Relaxed surfaces of MnNi2Te3 (Pmmn)

Miller indices refer to the conventional cell with roughly a = 3.9 Å, b = 11.7 Å, c = 6.2 Å. A slab's termination, or an adsorbate's site, needn't be the most stable one. Unless it was free, the lattice is the bulk crystal's, which may come from another functional.

A (001) slab (8 Mn, 16 Ni and 24 Te atoms), relaxed in r2SCAN+rVV10:
48
Lattice="7.556 0 0 3.7264 11.572 0 0 0 23.9481" pbc="T T F"
Te 2.821 2.893 7.165
Te 6.599 2.893 7.165
Te 2.796 6.539 7.163
Te 6.574 6.539 7.163
Te 6.572 10.819 7.163
Te 10.35 10.819 7.163
Mn 2.795 8.679 8.726
Mn 6.573 8.679 8.726
Ni 4.682 6.801 8.813
Ni 8.46 6.801 8.813
Ni 4.686 10.557 8.813
Ni 8.464 10.557 8.813
Ni 2.815 1.012 8.92
Ni 6.593 1.012 8.92
Ni 2.826 4.774 8.92
Ni 6.604 4.774 8.92
Mn 0.932 2.893 9.002
Mn 4.71 2.893 9.002
Te 0.929 0.767 10.573
Te 4.707 0.767 10.573
Te 4.712 5.019 10.573
Te 8.49 5.019 10.573
Te 4.684 8.679 10.58
Te 8.462 8.679 10.58
Te 2.821 2.893 13.368
Te 6.599 2.893 13.368
Te 2.792 6.553 13.375
Te 6.57 6.553 13.375
Te 6.576 10.805 13.375
Te 10.354 10.805 13.375
Mn 2.795 8.679 14.946
Mn 6.573 8.679 14.946
Ni 4.678 6.798 15.028
Ni 8.456 6.798 15.028
Ni 4.689 10.56 15.028
Ni 8.467 10.56 15.028
Ni 2.818 1.015 15.135
Ni 6.596 1.015 15.135
Ni 2.823 4.771 15.135
Ni 6.601 4.771 15.135
Mn 0.932 2.893 15.222
Mn 4.71 2.893 15.222
Te 0.933 0.753 16.785
Te 4.711 0.753 16.785
Te 4.709 5.033 16.785
Te 8.487 5.033 16.785
Te 4.684 8.679 16.783
Te 8.462 8.679 16.783
